Relaxed structures from a DFT study of these cases:
- H in place of one Ni atom 0.2 Å below the Al/Ni-terminated NiAl(110) surface; H sits at the side of the vacancy
- H in place of one Ni atom 2.1 Å below the Al/Ni-terminated NiAl(110) surface; H sits at the side of the vacancy
- H in place of one Ni atom 4.2 Å below the Al/Ni-terminated NiAl(110) surface; H sits at the side of the vacancy

They can include metastable forms, forms that only their symmetry keeps from distorting, and reference structures, such as a clean host or a free molecule. Many lattices were held, and may come from another functional. Learned potentials proposed many of the starting structures, and made any amorphous part.

A slab (36 Al, 1 H and 35 Ni atoms), relaxed in rev-vdW-DF2 with the first 24 atoms held:
72
Lattice="8.6358 0 0 -2.8786 8.1419 0 0 0 23.7" pbc="T T F"
Ni 0 0 5.5
Al 6.237 0.678 5.5
Ni 3.838 1.357 5.5
Al 1.439 2.035 5.5
Ni -0.96 2.714 5.5
Al 5.277 3.392 5.5
Ni 2.879 4.071 5.5
Al 0.48 4.75 5.5
Ni -1.919 5.428 5.5
Al 4.318 6.106 5.5
Ni 1.919 6.785 5.5
Al -0.48 7.463 5.5
Al 4.318 0 7.535
Ni 1.919 0.678 7.535
Al -0.48 1.357 7.535
Ni 5.757 2.035 7.535
Al 3.358 2.714 7.535
Ni 0.959 3.392 7.535
Al -1.439 4.071 7.535
Ni 4.798 4.75 7.535
Al 2.399 5.428 7.535
Ni 0 6.106 7.535
Al -2.399 6.785 7.535
Ni 3.838 7.463 7.535
Al 6.239 0.68 9.564
Ni 3.834 1.352 9.556
Al 1.438 2.031 9.572
Ni -0.961 2.717 9.561
Al 5.275 3.392 9.565
Ni 2.874 4.069 9.562
Al 0.475 4.758 9.574
Ni -1.92 5.43 9.562
Al 4.317 6.104 9.564
Ni 1.921 6.79 9.563
Al -0.479 7.459 9.576
Ni -2.878 8.138 9.566
Ni 1.93 0.662 11.617
Al -0.476 1.359 11.596
Ni 5.76 2.037 11.593
Al 3.353 2.714 11.593
Ni 0.95 3.4 11.591
Al -1.44 4.073 11.597
Ni 4.789 4.745 11.603
Al 2.395 5.426 11.594
Ni -0.006 6.118 11.647
Al -2.397 6.784 11.604
Ni 3.839 7.46 11.596
Al 1.441 8.14 11.598
Ni 0.007 0.007 13.614
Al 6.25 0.686 13.623
Ni 3.83 1.345 13.599
Al 1.445 2.052 13.614
Ni -0.93 2.733 13.625
Al 5.27 3.381 13.624
Ni 2.878 4.087 13.628
Ni -1.913 5.417 13.625
Al 4.33 6.115 13.629
Ni 1.927 6.776 13.618
Al 0.482 4.776 13.665
Al -0.469 7.426 13.737
Ni 1.895 0.763 15.551
Ni 5.764 2.024 15.551
Ni 0.962 3.393 15.599
Ni 4.859 4.766 15.567
Ni 3.773 7.463 15.57
Al 4.292 0.026 15.708
Al 7.189 4.034 15.7
Al 2.445 5.412 15.718
Al 6.215 6.832 15.719
Al 8.142 1.344 15.779
Al 3.397 2.72 15.757
H 0.923 4.684 16.527

A slab (36 Al, 1 H and 35 Ni atoms), relaxed in rev-vdW-DF2 with the first 24 atoms held:
72
Lattice="8.6358 0 0 -2.8786 8.1419 0 0 0 23.7" pbc="T T F"
Ni 0 0 5.5
Al 6.237 0.678 5.5
Ni 3.838 1.357 5.5
Al 1.439 2.035 5.5
Ni -0.96 2.714 5.5
Al 5.277 3.392 5.5
Ni 2.879 4.071 5.5
Al 0.48 4.75 5.5
Ni -1.919 5.428 5.5
Al 4.318 6.106 5.5
Ni 1.919 6.785 5.5
Al -0.48 7.463 5.5
Al 4.318 0 7.535
Ni 1.919 0.678 7.535
Al -0.48 1.357 7.535
Ni 5.757 2.035 7.535
Al 3.358 2.714 7.535
Ni 0.959 3.392 7.535
Al -1.439 4.071 7.535
Ni 4.798 4.75 7.535
Al 2.399 5.428 7.535
Ni 0 6.106 7.535
Al -2.399 6.785 7.535
Ni 3.838 7.463 7.535
Ni 0 0 9.565
Al 6.237 0.678 9.565
Ni 3.837 1.354 9.559
Al 1.437 2.038 9.573
Ni -0.959 2.717 9.56
Al 5.275 3.389 9.564
Ni 2.875 4.074 9.564
Al 0.476 4.751 9.577
Ni 6.713 5.423 9.565
Al 4.315 6.108 9.564
Ni 1.914 6.78 9.558
Al -0.48 7.456 9.575
Ni 1.926 0.67 11.593
Al -0.476 1.357 11.596
Ni 5.749 2.031 11.601
Al 3.352 2.712 11.595
Ni 0.945 3.407 11.619
Al 7.191 4.07 11.601
Ni 4.79 4.751 11.59
Al 2.393 5.431 11.602
Ni -0.002 6.095 11.646
Al -2.4 6.787 11.601
Ni 3.838 7.466 11.601
Al 1.437 8.138 11.592
Al 6.255 0.687 13.624
Ni 3.83 1.337 13.621
Al 1.445 2.024 13.617
Ni -0.948 2.724 13.61
Al 5.27 3.391 13.623
Ni 2.874 4.071 13.606
Ni -1.918 5.433 13.619
Al 4.311 6.103 13.628
Ni 1.914 6.804 13.621
Ni -2.862 8.141 13.638
Al 0.475 4.789 13.737
Al -0.476 7.44 13.668
Ni 5.755 2.032 15.547
Ni 1.906 0.674 15.601
Ni 0.994 3.315 15.553
Ni 4.87 4.754 15.567
Ni 3.762 7.458 15.571
Al 4.312 0.028 15.719
Al -1.411 4.042 15.715
Al 2.43 5.387 15.711
Al 6.175 6.807 15.705
Al 8.136 1.347 15.781
Al 3.384 2.74 15.757
H -0.182 7.807 16.55

A slab (36 Al, 1 H and 35 Ni atoms), relaxed in rev-vdW-DF2 with the first 24 atoms held:
72
Lattice="8.6358 0 0 -2.8786 8.1419 0 0 0 23.7" pbc="T T F"
Ni 0 0 5.5
Al 6.237 0.678 5.5
Ni 3.838 1.357 5.5
Al 1.439 2.035 5.5
Ni -0.96 2.714 5.5
Al 5.277 3.392 5.5
Ni 2.879 4.071 5.5
Al 0.48 4.75 5.5
Ni -1.919 5.428 5.5
Al 4.318 6.106 5.5
Ni 1.919 6.785 5.5
Al -0.48 7.463 5.5
Al 4.318 0 7.535
Ni 1.919 0.678 7.535
Al -0.48 1.357 7.535
Ni 5.757 2.035 7.535
Al 3.358 2.714 7.535
Ni 0.959 3.392 7.535
Al -1.439 4.071 7.535
Ni 4.798 4.75 7.535
Al 2.399 5.428 7.535
Ni 0 6.106 7.535
Al -2.399 6.785 7.535
Ni 3.838 7.463 7.535
Ni 8.634 0.001 9.565
Al 6.234 0.678 9.574
Ni 3.833 1.368 9.566
Al 1.442 2.032 9.558
Ni -0.954 2.715 9.569
Al 5.274 3.388 9.563
Ni 2.877 4.071 9.591
Al 0.481 4.755 9.559
Ni 6.71 5.426 9.568
Al 4.316 6.109 9.562
Ni 1.927 6.774 9.566
Al -0.476 7.464 9.566
Al 4.325 0.002 11.58
Ni 1.928 0.692 11.595
Al 8.141 1.346 11.597
Ni 5.735 2.055 11.614
Ni 0.926 3.379 11.566
Al 7.193 4.074 11.598
Ni 4.821 4.761 11.582
Ni 0.019 6.102 11.598
Al -2.386 6.792 11.597
Ni 3.84 7.436 11.611
Al 3.346 2.748 11.651
Al 2.408 5.394 11.652
Al 6.26 0.691 13.627
Ni 3.862 1.305 13.608
Al 1.466 2.036 13.605
Ni -0.933 2.734 13.607
Al 5.232 3.41 13.645
Al 0.503 4.77 13.614
Ni 6.698 5.425 13.619
Al 4.283 6.056 13.643
Ni 1.911 6.844 13.61
Al -0.485 7.458 13.628
Ni 5.759 8.128 13.613
H 2.121 3.802 14.532
Ni 1.95 0.693 15.544
Ni 5.778 2.049 15.545
Ni 0.995 3.397 15.537
Ni 3.861 7.465 15.546
Ni 4.848 4.77 15.615
Ni 0.027 6.122 15.557
Al -0.461 1.365 15.74
Al -1.399 4.073 15.746
Al 4.337 0.01 15.755
Al 3.4 2.723 15.755
Al 2.43 5.448 15.759
Al -2.365 6.811 15.755

A slab (36 Al, 1 H and 35 Ni atoms), relaxed in rev-vdW-DF2 with the first 24 atoms held:
72
Lattice="8.6358 0 0 -2.8786 8.1419 0 0 0 23.7" pbc="T T F"
Ni 0 0 5.5
Al 6.237 0.678 5.5
Ni 3.838 1.357 5.5
Al 1.439 2.035 5.5
Ni -0.96 2.714 5.5
Al 5.277 3.392 5.5
Ni 2.879 4.071 5.5
Al 0.48 4.75 5.5
Ni -1.919 5.428 5.5
Al 4.318 6.106 5.5
Ni 1.919 6.785 5.5
Al -0.48 7.463 5.5
Al 4.318 0 7.535
Ni 1.919 0.678 7.535
Al -0.48 1.357 7.535
Ni 5.757 2.035 7.535
Al 3.358 2.714 7.535
Ni 0.959 3.392 7.535
Al -1.439 4.071 7.535
Ni 4.798 4.75 7.535
Al 2.399 5.428 7.535
Ni 0 6.106 7.535
Al -2.399 6.785 7.535
Ni 3.838 7.463 7.535
Ni -0.001 0.002 9.564
Al 6.234 0.681 9.575
Ni 3.833 1.369 9.57
Al 1.442 2.03 9.563
Ni -0.947 2.715 9.568
Al 5.28 3.386 9.564
Ni 2.884 4.06 9.57
Al 0.477 4.754 9.558
Ni 6.706 5.427 9.571
Al 4.319 6.111 9.556
Ni 1.922 6.781 9.551
Al -0.478 7.465 9.576
Ni 1.927 0.706 11.614
Al 8.145 1.35 11.598
Ni 5.735 2.047 11.621
Ni 0.931 3.386 11.573
Al 7.193 4.068 11.597
Ni 4.825 4.77 11.574
Al 2.411 5.4 11.59
Ni 0.016 6.082 11.61
Al -2.377 6.799 11.599
Ni 3.849 7.439 11.6
Al 1.443 8.132 11.577
Al 3.349 2.752 11.65
Ni 0.014 0.017 13.614
Al 6.256 0.675 13.635
Ni 3.861 1.289 13.604
Al 1.473 2.093 13.629
Ni 7.675 2.714 13.613
Al 5.223 3.41 13.637
Al 0.484 4.718 13.644
H 2.442 5.318 13.646
Ni 6.716 5.412 13.617
Al 4.344 6.089 13.635
Ni 1.922 6.795 13.612
Al -0.487 7.449 13.637
Ni 1.928 0.715 15.537
Ni 5.741 2.044 15.547
Ni 0.937 3.38 15.605
Ni 4.821 4.777 15.603
Ni 0.01 6.09 15.57
Ni 3.842 7.439 15.559
Al 3.352 2.758 15.697
Al 8.142 1.343 15.753
Al 7.191 4.065 15.763
Al 2.406 5.4 15.817
Al -2.374 6.813 15.757
Al 1.441 8.137 15.772

A slab (36 Al, 1 H and 35 Ni atoms), relaxed in rev-vdW-DF2 with the first 24 atoms held:
72
Lattice="8.6358 0 0 -2.8786 8.1419 0 0 0 23.7" pbc="T T F"
Ni 0 0 5.5
Al 6.237 0.678 5.5
Ni 3.838 1.357 5.5
Al 1.439 2.035 5.5
Ni -0.96 2.714 5.5
Al 5.277 3.392 5.5
Ni 2.879 4.071 5.5
Al 0.48 4.75 5.5
Ni -1.919 5.428 5.5
Al 4.318 6.106 5.5
Ni 1.919 6.785 5.5
Al -0.48 7.463 5.5
Al 4.318 0 7.535
Ni 1.919 0.678 7.535
Al -0.48 1.357 7.535
Ni 5.757 2.035 7.535
Al 3.358 2.714 7.535
Ni 0.959 3.392 7.535
Al -1.439 4.071 7.535
Ni 4.798 4.75 7.535
Al 2.399 5.428 7.535
Ni 0 6.106 7.535
Al -2.399 6.785 7.535
Ni 3.838 7.463 7.535
Ni 2.864 4.062 9.539
Ni -1.889 5.443 9.54
Ni 5.749 8.135 9.549
Al 6.234 0.676 9.55
Ni 3.851 1.385 9.569
Al 1.434 2.029 9.564
Ni 7.665 2.713 9.554
Al 5.271 3.43 9.616
Al 0.486 4.748 9.564
Al 4.333 6.073 9.618
Ni 1.94 6.771 9.574
Al -0.463 7.478 9.564
Ni 1.924 0.698 11.599
Al -0.472 1.361 11.587
Ni 5.771 1.988 11.599
Al 3.392 2.764 11.596
Ni 0.982 3.396 11.596
Al 7.184 4.051 11.563
Al 2.446 5.411 11.596
Ni -0.014 6.09 11.585
Al 6.216 6.793 11.563
Ni 3.815 7.509 11.601
Al 1.416 8.133 11.588
H 5.636 5.045 12.481
Al 6.201 0.668 13.647
Ni 3.797 1.347 13.6
Al 1.398 2.021 13.632
Ni 7.628 2.702 13.594
Al 5.227 3.363 13.618
Ni 2.834 4.053 13.644
Al 0.447 4.731 13.618
Ni 6.676 5.412 13.589
Al 4.258 6.097 13.615
Ni 1.88 6.77 13.595
Al -0.514 7.459 13.619
Ni 5.711 8.123 13.598
Ni 4.743 4.731 15.534
Ni -0.058 6.084 15.531
Ni 1.872 0.663 15.555
Ni 5.706 2.016 15.566
Ni 0.915 3.38 15.554
Ni 3.792 7.448 15.564
Al 6.188 6.765 15.747
Al 1.389 8.119 15.75
Al 8.115 1.347 15.751
Al 3.31 2.694 15.767
Al 7.146 4.053 15.757
Al 2.345 5.419 15.762

A slab (36 Al, 1 H and 35 Ni atoms), relaxed in rev-vdW-DF2 with the first 24 atoms held:
72
Lattice="8.6358 0 0 -2.8786 8.1419 0 0 0 23.7" pbc="T T F"
Ni 0 0 5.5
Al 6.237 0.678 5.5
Ni 3.838 1.357 5.5
Al 1.439 2.035 5.5
Ni -0.96 2.714 5.5
Al 5.277 3.392 5.5
Ni 2.879 4.071 5.5
Al 0.48 4.75 5.5
Ni -1.919 5.428 5.5
Al 4.318 6.106 5.5
Ni 1.919 6.785 5.5
Al -0.48 7.463 5.5
Al 4.318 0 7.535
Ni 1.919 0.678 7.535
Al -0.48 1.357 7.535
Ni 5.757 2.035 7.535
Al 3.358 2.714 7.535
Ni 0.959 3.392 7.535
Al -1.439 4.071 7.535
Ni 4.798 4.75 7.535
Al 2.399 5.428 7.535
Ni 0 6.106 7.535
Al -2.399 6.785 7.535
Ni 3.838 7.463 7.535
Al 6.23 0.677 9.549
Ni -1.913 5.432 9.534
Ni 3.841 1.366 9.571
Al 1.43 2.026 9.576
Ni -0.959 2.718 9.571
Al 5.294 3.388 9.578
Ni 2.881 4.071 9.575
Al 0.473 4.749 9.575
Al 4.326 6.119 9.576
Ni 1.926 6.779 9.573
Al -0.479 7.466 9.568
Ni 5.753 8.135 9.57
H 3.926 4.437 10.689
Ni 1.87 0.642 11.611
Al 8.134 1.352 11.594
Ni 5.733 1.976 11.588
Al 3.329 2.688 11.622
Ni 0.928 3.394 11.616
Al 7.107 4.072 11.589
Al 2.361 5.432 11.622
Ni -0.067 6.089 11.607
Al 6.162 6.72 11.59
Ni 3.78 7.496 11.589
Al 1.387 8.122 11.597
Al 6.196 0.666 13.636
Ni 3.795 1.345 13.62
Al 1.377 2.009 13.639
Ni 7.611 2.716 13.595
Al 5.215 3.408 13.562
Ni 2.804 4.044 13.633
Al 0.428 4.738 13.641
Ni 6.684 5.419 13.635
Al 4.277 6.058 13.563
Ni 1.882 6.772 13.619
Al -0.518 7.452 13.642
Ni 5.71 8.101 13.595
Ni 5.698 2.042 15.529
Ni 4.748 4.732 15.511
Ni 3.801 7.427 15.53
Ni 1.871 0.663 15.567
Ni 0.909 3.377 15.562
Ni -0.048 6.09 15.567
Al 8.099 1.341 15.743
Al 3.311 2.703 15.758
Al 7.144 4.054 15.764
Al 2.352 5.413 15.766
Al 6.185 6.766 15.756
Al 1.401 8.127 15.761
